Relaxed surfaces of ZrSnLi2S4 (P2/c)

Miller indices refer to the conventional cell with roughly a = 6.5 Å, b = 7.9 Å, c = 6.6 Å, beta = 111.0°. A slab's termination, or an adsorbate's site, needn't be the most stable one. Unless it was free, the lattice is the bulk crystal's, which may come from another functional.

A (010) slab (8 Li, 16 S, 4 Sn and 4 Zr atoms), relaxed in r2SCAN+D3(BJ):
32
Lattice="6.378 0 0 -2.2759 6.2 0 0 0 28.9668" pbc="T T F"
Sn -0.569 1.55 7.584
S 3.522 3.211 7.779
S -0.558 6.089 7.779
Li 1.482 4.65 8.084
Zr -1.707 4.65 9.349
Li 2.62 1.55 9.409
S 4.879 0.042 9.536
S 0.361 3.058 9.536
S 1.5 0.009 11.395
S 3.74 3.091 11.395
Zr -0.569 1.55 11.548
Li 1.482 4.65 11.577
Li 2.62 1.55 13.03
S 4.696 0.121 13.234
S 0.544 2.979 13.234
Sn -1.707 4.65 13.452
Sn -0.569 1.55 15.515
S 3.558 3.221 15.733
S -0.594 6.079 15.733
Li 1.482 4.65 15.937
Li 2.62 1.55 17.39
Zr -1.707 4.65 17.419
S 0.362 3.109 17.572
S 2.602 6.191 17.572
S 3.741 3.142 19.431
S -0.777 6.157 19.431
Zr -0.569 1.55 19.617
Li 1.482 4.65 19.558
Li 2.62 1.55 20.883
S 4.66 0.111 21.188
S 0.58 2.989 21.188
Sn -1.707 4.65 21.383

A (011) slab (12 Li, 24 S, 6 Sn and 6 Zr atoms), relaxed in r2SCAN+D3(BJ):
48
Lattice="6.378 0 0 -2.2759 10.0539 0 0 0 28.4947" pbc="T T F"
S 3.686 1.896 7.45
Sn 0.388 9.115 7.508
S -0.745 6.596 7.729
Li 4.616 4.226 7.844
S 0.711 0.335 8.692
S 2.587 5.028 8.875
Zr 1.954 2.557 8.961
Li 3.693 7.205 9.064
Li 4.888 1.291 9.507
S 1.595 8.383 9.733
S -0.356 3.581 9.807
Zr 0.456 6.047 9.773
S 2.944 2.029 11.086
Li 3.659 4.593 11.222
S -1.542 6.924 11.237
Sn -0.589 9.561 11.164
S 1.482 5.607 12.313
Sn 0.507 2.934 12.44
Li 2.624 7.967 12.478
S 5.845 0.319 12.649
S 4.705 4.142 13.604
Zr -0.557 6.409 13.633
S 0.389 8.856 13.742
Li 3.774 1.084 13.889
Li 2.604 5.146 14.606
S 3.713 7.428 14.753
S 1.673 2.089 14.89
Zr -1.719 9.875 14.862
S 0.533 5.912 15.845
Li 1.479 8.317 16.017
Sn -0.507 3.297 16.054
S 4.896 0.624 16.182
Li 2.719 1.637 17.272
Sn 4.691 6.723 17.33
S -0.734 9.36 17.257
S 3.434 4.201 17.408
Zr 5.923 0.183 18.721
S 0.356 2.65 18.687
S 2.508 7.901 18.762
Li 1.49 4.94 18.987
Li 0.409 9.08 19.43
Zr 4.424 3.674 19.533
S 3.791 1.203 19.62
S -0.711 5.895 19.802
Li 1.762 2.005 20.65
S -1.531 9.688 20.765
S 2.692 4.335 21.045
Sn 3.714 7.169 20.987

A (10-1) slab (8 Li, 16 S, 4 Sn and 4 Zr atoms), relaxed in r2SCAN+D3(BJ):
32
Lattice="7.4342 0 0 0 7.9146 0 0 0 23.2547" pbc="T T F"
S 2.666 2.755 7.536
Sn 4.47 4.936 7.491
S 6.204 7.207 7.502
Li 0.643 5.669 7.705
S 2.589 7.23 7.7
Li 0.596 1.105 7.831
S 6.22 2.902 7.771
Zr 4.543 1.076 7.96
S 0.687 5.227 10.079
Li 6.252 6.987 10.077
Sn 2.462 3.077 10.153
S 4.327 5.175 10.162
Zr 2.438 6.956 10.214
Li 6.233 3.047 10.255
S 4.363 0.982 10.366
S 0.635 0.938 10.458
S 2.489 6.977 12.797
S 6.195 6.933 12.888
Zr 0.686 0.958 13.041
Li 4.325 4.868 13
S 6.231 2.74 13.092
Sn 0.662 4.837 13.101
Li 4.306 0.928 13.178
S 2.437 2.687 13.176
Zr 6.015 6.839 15.295
Li 2.528 6.809 15.424
Li 2.481 2.245 15.549
S 4.338 5.013 15.484
S 0.535 0.684 15.554
S 0.458 5.159 15.718
S 4.354 0.708 15.752
Sn 6.088 2.978 15.763

A (021) slab (16 Li, 32 S, 8 Sn and 8 Zr atoms), relaxed in r2SCAN+D3(BJ):
64
Lattice="6.378 0 0 1.8263 14.7105 0 0 0 29.5133" pbc="T T F"
S 7.508 13.505 7.507
Li 6.503 11.479 8.401
Li 5.545 14.554 8.443
S 5.557 9.116 8.882
S 1.7 1.273 9.044
S 4.438 12.518 9.122
Zr 2.298 13.824 9.509
Sn 6.063 2.698 9.634
Sn 4.596 6.656 9.723
Zr 3.774 10.265 10.048
S 2.548 8.073 10.474
S 1.482 11.501 10.534
S 4.876 0.546 10.573
S 3.372 4.275 10.822
Li 6.729 9.271 11.058
Li 2.677 1.82 11.279
Li 5.439 12.924 11.442
Li 1.472 5.321 11.929
S 5.736 6.596 12.12
S 6.682 3.126 12.196
S 4.734 10.489 12.239
S 3.302 14.243 12.191
Zr 4.529 4.445 12.926
Zr 5.824 0.771 13.056
Sn 3.495 8.14 13.13
Sn 2.315 11.873 13.103
S 3.694 2.136 13.746
S 6.498 13.387 13.729
S 2.561 5.638 14.114
S 1.299 9.345 14.224
Li 4.427 14.661 14.411
Li 1.505 3.376 14.737
Li 6.699 7.077 14.776
Li 5.603 10.502 15.103
S 0.527 1.107 15.289
S 5.643 4.815 15.399
S 4.511 8.317 15.768
S 3.533 11.775 15.784
Sn 4.709 2.312 16.383
Sn 7.715 13.29 16.41
Zr 2.38 9.681 16.457
Zr 3.675 6.008 16.588
S 1.522 7.326 17.317
S 6.729 10.92 17.323
S 5.297 14.674 17.275
S 2.468 3.856 17.393
Li 6.732 5.131 17.584
Li 4.591 12.239 18.071
Li 5.528 8.633 18.234
Li 1.475 1.182 18.455
S 4.833 6.178 18.692
S 3.329 9.907 18.941
S 5.656 2.379 19.039
S 2.171 13.661 18.979
Zr 4.43 0.187 19.466
Sn 3.608 3.797 19.79
Sn 2.141 7.755 19.88
Zr 7.732 11.339 20.005
S 5.593 12.645 20.391
S 6.504 9.179 20.469
S 2.647 1.336 20.631
Li 4.486 10.609 21.071
Li 3.528 13.684 21.112
S 2.523 11.657 22.007
